Relaxed structures: amorphous SiO2/HfO2 with an oxide layer of 50% Ho and 50% Sc

Each slab has the added oxide between SiO2 below and HfO2 above. Learned potentials melted, quenched and relaxed it. DFT then relaxed only its middle, for up to 12 steps.

A slab (Hf24Ho4O108Sc4Si24), relaxed in r2SCAN:
164
Lattice="10.5 0 0 0 10.5 0 0 0 29" pbc="T T F"
O 5.676 0.878 5.298
O 5.989 3.707 5.43
O 4.788 8.552 5.514
O 7.83 5.786 5.706
O 5.156 6.067 6.061
Si 5.198 10.013 6.117
Si 5.959 2.256 6.18
Si 6.423 5.077 6.206
O -0.001 6.681 6.153
O 2.629 6.923 6.192
Si 4.192 7.309 6.42
O 2.158 2.069 6.575
O 1.403 4.589 6.57
Si 8.938 6.659 6.56
O 8.448 8.192 6.553
O 8.978 0.225 6.788
O 7.445 2.252 6.804
O 3.774 10.405 6.786
Si 1.363 6.176 6.893
O 10.113 2.678 7.096
O 6.44 9.789 7.138
O 4.737 2.256 7.28
Si 1.163 3.161 7.256
Si 8.029 9.513 7.346
Si 3.377 1.341 7.37
Si 8.837 1.728 7.401
O 6.666 4.734 7.8
O 4.245 7.67 8.018
O 8.926 6.031 8.071
O 1.363 6.406 8.521
O 6.693 7.176 8.641
O 1.645 3.34 8.812
Si 7.486 5.762 8.754
O 2.813 1.052 8.868
O 8.643 1.626 9.008
O 8.263 9.516 8.957
Si 5.213 7.354 9.258
Si 2.482 2.373 9.781
Si 8.218 0.338 9.897
O 4.741 5.914 9.976
Si 1.264 6.59 10.114
O 3.732 3.333 10.228
O 7.831 5.214 10.249
O 10.217 6.292 10.405
O 5.156 8.502 10.395
O 6.807 0.72 10.633
Si 3.796 4.86 10.807
O 2.29 5.494 10.874
O 1.62 7.917 10.944
O 1.58 1.858 10.985
O 9.276 10.446 11.037
Si 9.143 5.434 11.219
O 9.998 4.093 11.657
Si 5.357 8.568 12.006
Si 6.394 0.908 12.202
O 4.305 4.667 12.361
O 6.647 7.773 12.533
O 5.397 10.136 12.544
Si 9.247 0.123 12.624
Si 1.508 1.614 12.565
O 5.61 2.269 12.554
O 8.847 6.139 12.611
O 4.083 7.888 12.83
Ho 1.935 7.402 12.95
O 2.757 0.744 13.026
O 7.812 0.816 13.032
O 0.088 0.953 12.961
Si 0.176 4.165 13.132
O 1.453 3.096 13.27
Si 5.055 3.564 13.396
O 9.406 9.254 13.468
O 0.983 5.485 13.676
O 6.256 4.466 13.978
Sc 8.541 7.454 13.988
O 9.525 3.556 14.11
Ho 5.619 6.736 14.222
O 1.716 8.993 14.477
O 4.071 3.2 14.63
Hf 3.382 10.205 14.579
O 7.061 8.367 15.093
Sc 10.434 9.633 15.291
O 5.08 0.69 15.393
Ho 2.329 4.29 15.41
O 7.674 6.059 15.405
O 9.961 1.079 15.532
Si 9.627 2.676 15.461
O 4.466 8.546 15.505
O 9.7 7.77 15.735
O 2.566 0.898 15.904
O 4.904 5.657 15.935
Sc 6.656 4.429 16.018
O 8.136 2.778 16.156
O 0.524 3.183 16.172
O 2.35 6.298 16.235
Hf 6.092 9.64 16.227
Hf 4.175 1.749 17.051
Hf 7.876 7.265 17.061
Sc 0.967 1.391 17.222
Hf 4.077 7.012 17.183
Ho 0.822 7.456 17.345
O 0.354 9.761 17.314
O 2.911 3.397 17.376
O 7.978 9.477 17.352
O 5.908 3.087 17.607
O 5.892 8.113 17.681
O 2.743 8.408 17.798
O 5.3 0.279 17.879
O 6.896 5.608 17.874
O 9.328 3.989 18.018
Hf 8.126 2.389 18.253
O 9.385 6.856 18.313
O 2.671 0.969 18.435
O 9.861 1.322 18.487
O 4.164 5.758 18.784
O 1.251 5.87 18.831
Hf 9.344 9.907 18.987
Hf 2.575 4.357 19.187
Hf 5.838 4.516 19.201
O 7.595 0.687 19.322
Hf 2.526 9.693 19.273
Hf 6.206 9.658 19.325
Hf 9.947 5.128 19.358
O 0.676 8.936 19.723
O 4.265 3.353 19.805
O 7.575 3.546 19.8
O 0.823 3.55 19.799
O 7.839 8.603 19.803
O 4.319 8.959 19.837
O 2.518 4.697 21.41
O 6.016 4.7 21.41
O 9.509 4.701 21.411
O 2.517 9.947 21.411
O 6.017 9.951 21.412
O 9.51 9.952 21.413
O 2.522 2.171 21.603
O 6.022 2.174 21.608
O 9.521 2.175 21.608
O 2.523 7.422 21.604
O 6.023 7.424 21.608
O 9.521 7.426 21.608
Hf 0.772 3.288 21.895
Hf 4.272 3.289 21.895
Hf 7.77 3.291 21.898
Hf 0.772 8.538 21.895
Hf 4.273 8.538 21.896
Hf 7.771 8.541 21.899
Hf 2.522 0.702 22.995
Hf 6.022 0.703 22.998
Hf 9.521 0.705 22.997
Hf 2.522 5.951 22.993
Hf 6.022 5.951 22.997
Hf 9.521 5.954 22.996
O 0.774 1.85 23.421
O 4.27 1.85 23.422
O 7.773 1.853 23.423
O 0.768 4.659 23.363
O 4.271 4.657 23.366
O 7.767 4.661 23.37
O 0.774 7.099 23.421
O 4.271 7.099 23.422
O 7.773 7.102 23.424
O 0.768 9.909 23.365
O 4.272 9.908 23.367
O 7.767 9.912 23.372

A slab (Hf24Ho4O108Sc4Si24), relaxed in r2SCAN:
164
Lattice="10.5 0 0 0 10.5 0 0 0 29" pbc="T T F"
O 1.223 1.496 5.329
O 0.797 4.043 5.322
O 8.543 4.627 5.298
O 10.306 6.548 5.32
O 3.434 2.932 5.613
O 5.775 4.204 5.559
O 0.224 9.252 5.658
Si 10.056 5 5.802
Si 1.808 2.898 5.938
Si 1.114 0.074 6.11
Si 7.151 4.893 6.122
O 6.842 6.506 6.154
O 2.092 7.518 6.15
Si 0.482 7.724 6.202
O 2.669 10.062 6.164
Si 4.738 3.371 6.516
O 4.549 8.046 6.46
Si 3.081 8.616 6.798
Si 5.918 7.465 7.091
O 5.706 2.26 7.286
O 10.038 4.964 7.434
O 0.391 0.531 7.479
O 1.788 3.089 7.576
O 7.397 4.171 7.569
O 6.677 8.809 7.573
O 8.363 1.619 7.664
O 4.088 4.281 7.712
O 0.072 7.45 7.778
Si 7.131 2.637 8.053
Si 9.507 0.617 8.286
Si 2.647 4.184 8.448
O 1.87 5.605 8.438
O 5.611 6.534 8.383
O 2.691 8.867 8.363
O 8.942 9.605 8.391
Si 0.286 5.98 8.458
Si 7.537 9.067 8.919
O 6.962 2.782 9.649
O 9.934 0.864 9.85
O 2.851 3.309 9.791
Si 5.787 7.237 9.84
Si 3.37 9.34 9.779
O 6.874 10.297 9.817
O 10.194 5.819 9.922
O 7.347 7.767 9.863
O 4.777 8.522 9.882
O 3.436 0.503 9.996
Si 3.34 2.028 10.657
O 5.595 6.19 11.02
O 2.52 8.751 11.006
Si 6.387 2.761 11.145
O 4.803 2.539 11.176
Si 9.809 0.316 11.371
Si 0.22 5.904 11.482
Si 6.969 10.38 11.458
O 1.72 5.377 11.647
O 8.527 9.908 11.729
O 0.204 7.525 11.78
O 7.068 1.492 11.886
O 2.42 2.139 11.983
O 6.863 4.091 12.011
O 0.619 10.027 12.075
O 9.91 1.669 12.225
Si 1.399 8.509 12.159
O 5.848 9.661 12.314
O 9.695 5.125 12.419
Si 6.091 5.552 12.434
Ho 2.864 4.362 13.083
Ho 9.041 3.349 13.218
O 7.103 6.595 13.187
Sc 1.187 1.256 13.254
O 4.789 5.212 13.268
O 2.215 8.127 13.493
Ho 4.266 9.125 13.782
O 2.577 0.226 14.24
O 0.316 2.553 14.455
O 7.619 2.587 14.665
O 3.219 2.804 14.661
Si 7.308 7.147 14.746
O 4.936 0.549 14.751
O 2.005 5.217 14.903
O 6.38 8.509 15.02
Si 3.518 1.268 15.079
O 8.814 7.593 15.216
O 9.363 0.151 15.311
Ho 7.088 0.597 15.369
O 6.783 5.853 15.596
O 3.877 8.066 15.7
Hf 2.177 6.953 15.863
O 9.198 4.047 16.046
Hf 7.12 3.965 16.147
Hf 9.894 2.083 16.177
O 1.277 8.833 16.245
Hf 9.672 8.983 16.395
Sc 2.562 3.809 16.471
O 5.474 2.857 16.559
O 3.044 1.358 16.657
Sc 5.336 8.66 16.893
O 3.328 5.684 17.033
O 5.962 0.225 17.175
O 8.129 1.706 17.161
O 0.706 6.376 17.371
O 0.322 0.829 17.51
O 0.746 3.306 17.52
O 8 9.316 17.463
Sc 9.769 4.856 17.884
Hf 4.684 1.713 17.974
O 7.64 4.629 17.959
O 3.873 9.841 18.002
Hf 1.796 9.977 17.994
O 3.628 3.477 18.376
O 0.007 8.877 18.392
O 4.954 7.418 18.525
Hf 7.534 0.338 18.658
Hf 4.042 5.378 18.882
O 6.333 2.165 19.109
Hf 0.328 2.007 19.251
Hf 0.68 7.227 19.266
O 9.408 3.466 19.451
O 2.287 8.632 19.515
O 2.046 0.886 19.575
O 9.276 0.76 19.732
Hf 7.377 3.748 19.684
O 9.602 6.086 19.652
Hf 4.285 8.841 19.718
O 5.836 5.112 19.841
O 2.358 5.932 19.763
O 5.839 10.211 19.78
O 0.586 2.065 21.4
O 4.092 2.062 21.395
O 7.597 2.062 21.395
O 0.595 7.317 21.409
O 4.102 7.317 21.4
O 7.596 7.315 21.404
O 0.593 4.791 21.598
O 4.096 4.788 21.586
O 7.595 4.787 21.595
O 0.591 10.037 21.601
O 4.092 10.037 21.594
O 7.595 10.034 21.596
Hf 2.342 0.654 21.883
Hf 5.844 0.65 21.878
Hf 9.342 0.654 21.884
Hf 2.346 5.907 21.884
Hf 5.846 5.906 21.883
Hf 9.343 5.907 21.89
Hf 0.592 3.319 22.985
Hf 4.094 3.319 22.977
Hf 7.593 3.314 22.981
Hf 0.593 8.57 22.994
Hf 4.095 8.568 22.987
Hf 7.593 8.567 22.991
O 5.845 2.023 23.347
O 2.342 2.027 23.351
O 9.339 2.024 23.358
O 2.347 4.467 23.407
O 5.841 4.465 23.407
O 9.341 4.466 23.415
O 2.352 7.275 23.359
O 5.845 7.272 23.36
O 9.343 7.274 23.366
O 2.343 9.718 23.415
O 5.843 9.716 23.41
O 9.341 9.718 23.419

A slab (Hf24Ho4O108Sc4Si24), relaxed in r2SCAN:
164
Lattice="10.5 0 0 0 10.5 0 0 0 29" pbc="T T F"
O 4.267 8.167 5.201
O 4.216 2.88 5.329
O 5.078 5.465 5.254
O 3.462 0.288 5.444
O 9.48 2.924 5.641
O 1.594 2.156 5.723
O 6.843 3.628 5.693
O 1.657 8.867 5.84
Si 5.203 6.975 5.88
Si 3.172 1.799 6
Si 5.261 3.991 5.954
O 6.788 7.422 5.982
Si 3.259 9.254 5.951
O 10.28 0.239 6.076
O 8.656 5.58 6.163
O 9.494 8.159 6.212
Si 0.085 1.847 6.272
Si 8.335 3.964 6.268
Si 8.275 7.118 6.644
Si 0.212 9.227 6.563
O 4.516 6.729 7.32
O 3.715 9.208 7.521
O 3.427 1.845 7.611
O 4.916 3.97 7.566
O 8.313 3.641 7.848
O 0.013 2.103 7.874
O 0.502 9.185 8.181
O 8.092 7.309 8.264
Si 3.869 7.798 8.319
Si 4.4 2.756 8.54
Si 9.313 2.744 8.742
O 2.362 7.375 8.747
O 5.733 1.923 8.934
Si 0.992 8.002 9.19
O 10.385 6.821 9.283
O 8.33 1.636 9.434
O 4.749 8.067 9.612
Si 8.847 7.14 9.669
O 3.582 2.973 9.894
O 9.916 3.71 9.893
Si 6.886 2.07 10.056
O 8.101 5.969 10.414
O 6.973 3.603 10.538
O 5.464 5.74 10.623
O 8.955 8.493 10.691
O 1.135 8.568 10.708
Si 6.893 5.109 11.034
Si 5.012 7.269 10.98
O 1.676 4.023 11.147
O 6.608 1.18 11.388
Si 2.848 2.926 11.352
Si 0.079 3.966 11.357
Si 10.338 8.995 11.547
O 10.315 0.081 11.712
O 6.205 7.989 11.745
O 2.011 1.55 11.84
O 3.651 7.218 11.855
O 10.191 5.3 12.167
O 10.181 2.66 12.272
Si 0.544 1.311 12.52
O 3.917 3.218 12.476
O 7.13 5.193 12.623
Ho 7.66 8.886 12.791
Si 6.697 1.245 13.008
O 10.09 8.241 12.962
O 8.149 0.527 13.396
Sc 0.65 6.418 13.413
Si 3.534 6.724 13.396
O 2.481 5.487 13.516
O 5.744 10.482 13.521
O 6.426 2.615 13.786
O 5.061 6.304 13.836
Si 6.659 5.948 13.942
O 0.482 0.942 14.126
O 7.597 7.269 14.267
O 2.794 7.86 14.271
Ho 3.989 3.655 14.509
O 3.99 1.318 15.026
Si 5.235 0.25 15.108
Sc 9.115 0.698 15.143
O 6.71 4.934 15.184
O 0.156 6.22 15.358
O 2.088 3.393 15.562
Sc 6.972 2.906 15.743
O 4.804 9.339 15.722
O 6.556 0.911 15.817
Ho 1.996 1.07 15.871
Sc 9.049 7.482 15.852
O 8.962 2.446 16.044
O 3.6 5.77 15.964
O 9.16 9.452 16.12
Hf 3.267 8.138 16.247
Hf 1.735 5.166 16.428
O 2.011 9.538 16.486
O 5.128 3.415 16.596
Ho 5.62 5.714 16.995
O 7.799 6.61 17.093
O 0.272 0.948 17.647
O 1.953 7.007 17.613
O 0.028 4.423 17.838
O 4.685 7.543 17.793
O 2.987 1.324 17.895
O 7.877 4.033 17.926
O 8.197 0.805 18.026
Hf 9.383 2.521 18.094
O 2.622 4.287 18.094
O 9.916 7.723 18.055
Hf 9.574 9.725 18.233
Hf 4.144 2.942 18.307
Hf 9.138 5.873 18.438
O 5.231 4.801 18.927
O 5.733 2.21 19.325
Hf 1.678 0.938 19.373
Hf 1.437 7.633 19.439
O 0.702 9.617 19.439
Hf 6.963 0.549 19.613
O 0.41 2.524 19.591
Hf 1.419 4.3 19.645
O 5.726 9.559 19.551
Hf 6.851 3.987 19.679
Hf 4.672 7.949 19.684
O 0.292 5.994 19.856
O 3.099 9.106 19.941
O 8.254 2.452 20.031
O 8.008 5.729 20.02
O 8.463 9.663 19.968
O 2.93 2.601 20.089
O 3.007 6.286 20.088
O 1.725 0.732 21.697
O 6.975 0.729 21.697
O 1.725 4.23 21.698
O 6.973 4.231 21.699
O 1.725 7.731 21.696
O 6.975 7.727 21.696
O 4.253 0.732 21.898
O 9.505 0.728 21.897
O 4.253 4.234 21.897
O 9.503 4.226 21.898
O 4.254 7.732 21.895
O 9.504 7.729 21.894
Hf 3.142 2.482 22.181
Hf 8.392 2.477 22.183
Hf 3.142 5.983 22.182
Hf 8.393 5.978 22.181
Hf 3.142 9.481 22.182
Hf 8.393 9.48 22.181
Hf 0.481 0.727 23.284
Hf 5.728 0.73 23.284
Hf 0.479 4.226 23.284
Hf 5.728 4.231 23.285
Hf 0.478 7.727 23.283
Hf 5.73 7.73 23.283
O 1.776 2.479 23.655
O 4.582 2.483 23.71
O 7.023 2.479 23.653
O 9.835 2.476 23.709
O 1.776 5.981 23.655
O 4.585 5.984 23.709
O 7.027 5.982 23.656
O 9.836 5.978 23.706
O 1.776 9.479 23.655
O 4.584 9.48 23.708
O 7.025 9.482 23.653
O 9.835 9.477 23.708

A slab (Hf24Ho4O108Sc4Si24), relaxed in r2SCAN:
164
Lattice="10.5 0 0 0 10.5 0 0 0 29" pbc="T T F"
O 6.141 0.869 5.373
O 4.824 8.987 5.494
O 6.362 3.542 5.6
O 5.346 5.989 5.551
O 8.602 1.873 5.66
O 3.577 0.885 5.994
Si 7.016 2.098 6
Si 4.957 0.007 6.101
O 0.947 1.643 6.134
O 10.083 3.88 6.123
O 1.465 5.712 6.228
O 9.335 6.486 6.184
Si 5.143 7.518 6.161
Si 9.977 2.309 6.469
Si 5.979 4.816 6.53
O 6.708 7.78 6.641
Si 10.425 5.354 6.679
Si 2.174 0.802 6.814
O 1.809 9.721 6.786
O 3.753 7.246 7.024
Si 7.979 6.825 7.06
O 7.331 5.355 7.249
Si 2.366 6.455 7.378
O 6.782 2.084 7.613
O 5.356 10.391 7.699
O 5.014 4.557 7.81
O 1.222 7.476 7.924
O 9.706 1.882 8.015
Si 1.21 9.049 8.133
O 10.347 5.186 8.295
O 2.41 1.189 8.41
O 8.545 7.534 8.379
O 10.334 9.829 8.409
Si 6.513 0.741 8.47
O 2.702 5.34 8.505
O 7.905 10.429 8.489
Si 9.359 0.531 8.85
Si 4.13 4.897 9.126
Si 9.522 6.376 9.204
O 2.289 9.26 9.359
Si 2.687 2.137 9.736
O 3.936 3.305 9.742
O 5.998 0.962 9.985
O 8.44 5.527 10.082
O 10.471 7.244 10.128
O 1.484 3.099 10.258
O 9.678 0.791 10.419
O 4.401 5.781 10.455
O 2.804 0.949 10.818
Si 2.73 9.744 10.843
O 4.347 9.679 11.248
Si 5.518 0.319 11.423
O 7.32 7.558 11.426
Si 7.971 6.036 11.547
O 2.702 7.814 11.505
O 1.88 5.448 11.564
Si 3.3 6.329 11.638
Si 1.518 3.818 11.731
O 1.202 9.755 11.691
Si 10.248 0.068 11.751
Sc 0.589 7.536 11.912
O 9.325 9.242 12.041
O 6.796 10.061 12.106
O 6.933 5.032 12.211
O 0.009 3.671 12.285
Ho 5.207 3.866 12.254
O 5.135 1.581 12.356
O 9.317 6.299 12.44
Si 7.751 8.797 12.36
O 2.698 3.223 12.681
O 10.221 1.156 12.932
O 4.104 5.832 12.941
Si 9.767 2.689 13.369
O 8.214 2.911 13.64
O 0.625 7.515 13.947
O 7.851 8.325 13.919
Ho 3.676 1.808 14.085
O 5.129 3.566 14.381
Sc 9.305 6.814 14.362
O 3.33 10.197 14.582
O 0.004 3.102 14.755
Sc 4.216 5.752 14.991
O 3.479 7.703 15.233
Ho 7.325 3.821 15.375
Si 4.154 9.172 15.539
O 5.751 9.278 15.524
O 9.059 0.203 15.626
Ho 1.266 8.664 15.628
O 8.92 5.408 15.74
O 2.404 2.051 15.815
O 6.004 5.67 15.907
Hf 7.758 9.21 15.872
O 2.594 5.069 16.006
O 9.499 8.004 16.034
Hf 1.241 3.577 16.112
O 3.518 9.541 17.053
O 8.05 2.586 17.19
O 0.723 10.136 17.271
Hf 9.353 0.835 17.477
Hf 9.456 6.44 17.506
O 0.958 7.448 17.459
O 7.529 7.711 17.48
O 0.683 2.202 17.6
O 7.612 10.299 17.601
Hf 2.457 0.819 17.728
O 4.171 1.78 17.666
O 0.376 4.844 17.79
O 4.26 6.977 17.788
Sc 2.435 6.096 17.943
Hf 6.135 6.181 17.869
O 5.667 4.318 18.434
O 8.023 5.233 18.418
O 2.667 4.383 18.922
Hf 7.584 3.33 19.008
Hf 4.289 3.038 19.109
Hf 4.12 8.655 19.075
Hf 0.677 8.81 19.091
Hf 0.825 3.409 19.213
Hf 7.506 8.984 19.167
O 9.488 10.005 19.177
O 5.707 9.772 19.259
O 2.45 9.899 19.273
O 9.573 7.367 19.42
O 9.429 2.448 19.529
O 2.342 2.002 19.572
O 2.38 7.337 19.622
O 6.047 7.298 19.625
O 6.059 2.154 19.674
O 0.701 3.294 21.247
O 4.194 3.296 21.245
O 7.702 3.293 21.244
O 0.7 8.543 21.242
O 4.195 8.546 21.242
O 7.702 8.544 21.239
O 0.704 0.767 21.436
O 4.202 0.771 21.436
O 7.704 0.768 21.438
O 0.705 6.016 21.438
O 4.202 6.019 21.437
O 7.704 6.017 21.431
Hf 2.452 1.888 21.729
Hf 5.954 1.885 21.728
Hf 9.455 1.885 21.729
Hf 2.453 7.136 21.728
Hf 5.955 7.135 21.723
Hf 9.455 7.134 21.724
Hf 0.704 4.55 22.831
Hf 4.203 4.553 22.828
Hf 7.705 4.551 22.824
Hf 0.703 9.799 22.826
Hf 4.202 9.802 22.826
Hf 7.704 9.798 22.825
O 2.452 3.26 23.201
O 5.952 3.261 23.196
O 9.454 3.258 23.2
O 2.45 8.51 23.197
O 5.953 8.509 23.191
O 9.452 8.507 23.194
O 5.953 0.45 23.254
O 9.454 0.448 23.256
O 2.454 0.451 23.256
O 2.455 5.702 23.258
O 5.956 5.701 23.252
O 9.452 5.701 23.253

A slab (Hf24Ho4O108Sc4Si24), relaxed in r2SCAN:
164
Lattice="10.5 0 0 0 10.5 0 0 0 29" pbc="T T F"
O 1.266 4.502 5.34
O 0.423 7.21 5.449
O 9.204 5.132 5.518
O 2.024 1.841 5.666
O 6.231 4.824 5.705
O 1.295 9.807 5.734
O 7.524 7.031 5.774
Si 0.225 5.643 5.905
O 9.134 9.117 5.889
O 6.347 9.361 5.855
O 3.734 3.728 6.05
Si 7.704 5.474 6.112
Si 2.143 3.384 6.17
Si 0.193 8.676 6.174
Si 7.675 8.526 6.336
O 3.873 10.435 6.258
Si 2.305 0.413 6.399
Si 4.957 4.532 6.734
Si 5.14 9.681 6.931
O 4.251 5.845 7.372
O 0.579 5.734 7.499
O 1.551 3.405 7.711
O 7.866 5.01 7.66
O 4.654 8.32 7.67
O 0.396 8.59 7.766
O 2.048 0.667 7.983
O 5.615 3.677 7.951
O 7.579 8.41 7.961
O 5.914 10.472 8.132
O 7.849 2.363 8.4
Si 7.139 3.821 8.48
Si 4.088 7.032 8.46
Si 1.022 4.642 8.623
O 2.556 7.418 8.81
Si 7.001 9.549 8.956
Si 1.189 8.236 9.114
O 10.332 1.404 9.218
Si 1.258 0.65 9.355
O 8.239 10.469 9.393
Si 8.719 1.495 9.477
O 10.237 4.683 9.668
O 2.192 4.78 9.807
O 4.855 6.821 9.855
O 1.263 9.631 9.924
O 7.032 4.237 10.009
O 0.195 7.303 9.95
O 6.493 8.856 10.312
O 2.23 1.435 10.369
Si 10.155 5.989 10.677
O 8.491 2.018 10.985
Si 5.347 7.897 11.011
Si 1.968 4.634 11.431
O 8.766 6.25 11.358
O 4.215 8.829 11.617
Si 2.137 1.823 11.904
O 0.864 5.782 11.875
O 1.312 3.215 11.95
Ho 6.806 4.818 11.965
O 6.178 7.012 12.087
O 3.393 4.658 12.197
O 3.674 2.043 12.463
Si 8.335 1.754 12.569
O 1.65 0.556 12.808
O 7.211 0.603 12.867
Ho 8.137 7.751 12.854
O 10.387 8.945 12.968
O 9.724 1.125 13.123
O 7.871 3.109 13.285
Si 3.836 3.508 13.321
Ho 3.887 10.105 13.292
Si 0.25 10.439 13.494
O 5.373 3.835 13.615
O 7.799 5.675 13.642
Hf 1.118 7.261 14.025
O 2.518 8.654 14.093
O 5.629 9.7 14.309
Si 6.996 10.478 14.389
O 2.09 5.763 14.549
O 9.507 7.048 14.541
O 2.957 3.235 14.608
O 8.105 9.296 14.551
Si 8.86 5.551 14.853
O 10.084 4.54 15.061
O 0.447 10.369 15.121
Ho 6.719 3.409 15.253
O 7.259 1.173 15.481
O 3.6 0.405 15.636
Sc 1.537 4.173 15.597
Sc 9.538 8.92 15.856
O 7.699 5.315 16.001
O 0.781 7.819 16.004
Sc 2.253 9.441 15.953
O 5.733 2.445 17.144
O 1.61 2.763 17.19
O 2.062 5.351 17.375
O 9.021 7.69 17.388
O 2.833 8.128 17.383
O 9.213 10.317 17.412
Hf 4.078 1.057 17.47
O 9.105 2.391 17.495
O 5.605 5.098 17.521
O 5.753 7.613 17.553
O 5.742 10.393 17.581
O 2.039 0.112 17.681
Hf 7.404 1.16 17.727
O 9.331 5.253 17.84
Hf 7.345 6.351 17.848
Hf 0.379 6.524 17.802
Hf 0.334 1.333 17.934
Sc 4.033 6.558 17.944
O 3.777 2.655 18.812
Hf 5.521 3.765 18.979
Hf 2.095 3.917 18.964
Hf 9.068 3.749 19.101
O 0.518 8.031 19.072
Hf 5.715 8.98 19.084
Hf 2.362 9.111 19.11
Hf 9.147 9.063 19.096
O 7.276 2.63 19.177
O 0.375 2.717 19.397
O 7.482 7.878 19.364
O 3.971 10.46 19.406
O 0.29 0.02 19.544
O 3.855 5.124 19.488
O 7.354 5.141 19.491
O 0.61 5.322 19.536
O 4.009 7.88 19.522
O 7.517 10.452 19.451
O 2.179 4.061 21.173
O 5.682 4.053 21.176
O 9.178 4.057 21.173
O 2.174 9.307 21.173
O 5.68 9.304 21.178
O 9.17 9.307 21.176
O 2.179 1.332 21.375
O 5.679 1.328 21.381
O 9.177 1.332 21.377
O 2.177 6.584 21.359
O 5.676 6.578 21.366
O 9.174 6.581 21.363
Hf 0.426 0.217 21.662
Hf 3.927 0.217 21.669
Hf 7.428 0.215 21.67
Hf 0.425 5.467 21.651
Hf 3.924 5.465 21.657
Hf 7.426 5.462 21.657
Hf 2.179 2.803 22.759
Hf 5.68 2.8 22.763
Hf 9.18 2.803 22.761
Hf 2.175 8.048 22.752
Hf 5.677 8.045 22.757
Hf 9.175 8.046 22.755
O 0.428 4.092 23.124
O 3.926 4.091 23.129
O 7.431 4.09 23.131
O 0.422 9.337 23.127
O 3.921 9.336 23.131
O 7.424 9.334 23.137
O 7.43 1.649 23.198
O 0.43 1.651 23.19
O 3.928 1.651 23.195
O 0.426 6.896 23.179
O 3.923 6.896 23.183
O 7.425 6.894 23.183

A slab (Hf24Ho4O108Sc4Si24), relaxed in r2SCAN:
164
Lattice="10.5 0 0 0 10.5 0 0 0 29" pbc="T T F"
O 4.432 2.27 5.229
O 1.666 3.479 5.346
O 6.175 0.134 5.514
O 7.003 2.709 5.646
O 9.395 3.806 5.573
O 8.606 9.774 5.897
Si 5.783 1.675 5.956
Si 3.135 2.977 5.962
O 7.207 5.324 6.189
O 6.801 7.912 6.17
O 0.163 8.031 6.22
Si 0.353 3.848 6.297
Si 7.929 3.869 6.299
Si 7.053 9.508 6.34
O 0.58 0.2 6.454
O 3.737 4.37 6.527
Si 10.016 9.482 6.637
O 2.503 6.864 6.673
O 0.433 5.36 6.914
O 2.725 1.775 6.967
Si 6.63 6.561 7.075
Si 0.928 6.899 7.126
Si 3.577 5.791 7.272
O 0.365 2.667 7.444
O 5.041 6.431 7.364
Si 1.262 1.297 7.457
O 5.627 1.62 7.59
O 8.175 3.65 7.886
O 6.676 9.743 7.913
O 9.646 9.429 8.205
O 7.392 6.573 8.52
Si 6.426 0.661 8.648
O 2.892 5.455 8.704
O 0.65 7.372 8.682
O 1.536 0.612 8.885
O 7.923 1.244 8.911
Si 8.198 2.808 9.279
Si 10.156 8.501 9.385
O 5.718 0.31 10.022
O 9.597 3.04 10.039
O 0.71 5.114 10.017
Si 7.805 6.65 10.078
Si 2.301 5.215 10.179
O 8.885 7.904 10.175
Si 1.394 0.083 10.402
O 7.026 3.174 10.371
O 10.467 9.753 10.468
O 8.67 5.377 10.582
O 2.382 9.298 10.697
Si 9.988 4.436 10.811
O 2.725 3.789 10.864
O 2.801 6.537 10.999
O 3.683 1.373 11.074
O 6.674 7.032 11.116
Si 5.061 0.651 11.433
O 1.304 1.375 11.403
Si 2.094 7.889 11.559
Si 2.59 2.393 11.68
O 0.562 7.624 11.82
Si 6.774 3.111 11.986
O 5.875 1.766 12.264
O 10.391 4.169 12.326
O 4.974 9.758 12.255
Ho 9.33 8.792 12.356
O 6.26 4.476 12.582
O 8.099 2.609 12.887
Sc 6.588 6.39 12.985
O 2.807 8.247 12.994
O 2.817 2.65 13.245
Si 4.292 8.857 13.421
O 8.422 7.19 13.508
O 8.037 10.352 13.456
O 5.122 7.536 13.843
Si 7.881 1.386 13.983
O 0.081 9.592 13.953
Sc 9.964 3.462 14.102
O 3.766 9.868 14.583
Si 2.702 3.359 14.727
O 3.478 4.785 14.762
O 9.268 1.531 14.882
O 6.649 1.559 14.991
Ho 1.764 8.711 15.046
O 1.144 3.351 15.144
O 9.281 4.869 15.226
O 6.656 5.97 15.248
Hf 8.568 6.639 15.442
Hf 9.166 9.888 15.358
Hf 4.716 5.997 15.742
Ho 4.892 0.789 15.79
O 3.497 2.458 15.839
O 10.259 7.958 15.848
O 7.595 8.722 15.801
O 3.333 7.445 15.916
O 1.742 9.436 17.213
O 4.966 4.532 17.333
O 5.028 9.621 17.307
O 9.489 10.002 17.332
O 1.716 1.68 17.641
O 8.568 1.825 17.607
O 5.205 7.047 17.597
O 8.614 7.095 17.642
Sc 6.815 8.396 17.642
O 5.278 1.956 17.708
Sc 10.478 2.854 17.673
O 1.683 7.045 17.861
Hf 0.01 8.23 17.934
Hf 3.433 8.297 17.855
Hf 3.324 3.029 17.976
Hf 7.051 3.026 18.08
O 1.457 4.182 18.066
O 8.967 4.245 18.154
O 7.198 9.771 18.998
Hf 8.827 0.45 19.119
Ho 5.232 0.347 19.199
Hf 1.692 0.385 19.167
Hf 5.166 5.701 19.167
Hf 8.493 5.822 19.245
Hf 1.829 5.698 19.275
O 3.307 9.692 19.334
O 3.529 4.5 19.433
O 6.795 4.522 19.391
O 0.046 9.618 19.478
O 3.364 1.806 19.626
O 10.442 1.821 19.582
O 10.384 6.73 19.613
O 3.499 7.033 19.622
O 6.858 7.051 19.649
O 7.069 1.834 19.68
O 1.688 0.625 21.334
O 5.189 0.629 21.334
O 8.696 0.625 21.334
O 1.687 5.875 21.335
O 5.186 5.878 21.333
O 8.696 5.876 21.334
O 1.688 3.153 21.53
O 5.184 3.156 21.527
O 8.685 3.154 21.532
O 1.684 8.403 21.533
O 5.184 8.405 21.53
O 8.681 8.402 21.532
Hf 3.435 2.042 21.817
Hf 6.934 2.043 21.818
Hf 10.436 2.04 21.817
Hf 3.433 7.293 21.819
Hf 6.932 7.292 21.82
Hf 10.433 7.29 21.82
Hf 1.687 4.627 22.919
Hf 5.185 4.628 22.917
Hf 8.688 4.627 22.918
Hf 1.685 9.878 22.919
Hf 5.185 9.878 22.919
Hf 8.685 9.877 22.919
O 3.435 0.672 23.29
O 6.937 0.672 23.288
O 10.437 0.67 23.292
O 3.437 3.481 23.343
O 6.933 3.482 23.343
O 10.437 3.481 23.341
O 3.435 5.923 23.292
O 6.936 5.921 23.289
O 10.437 5.921 23.294
O 3.436 8.732 23.344
O 6.931 8.731 23.346
O 10.432 8.73 23.344
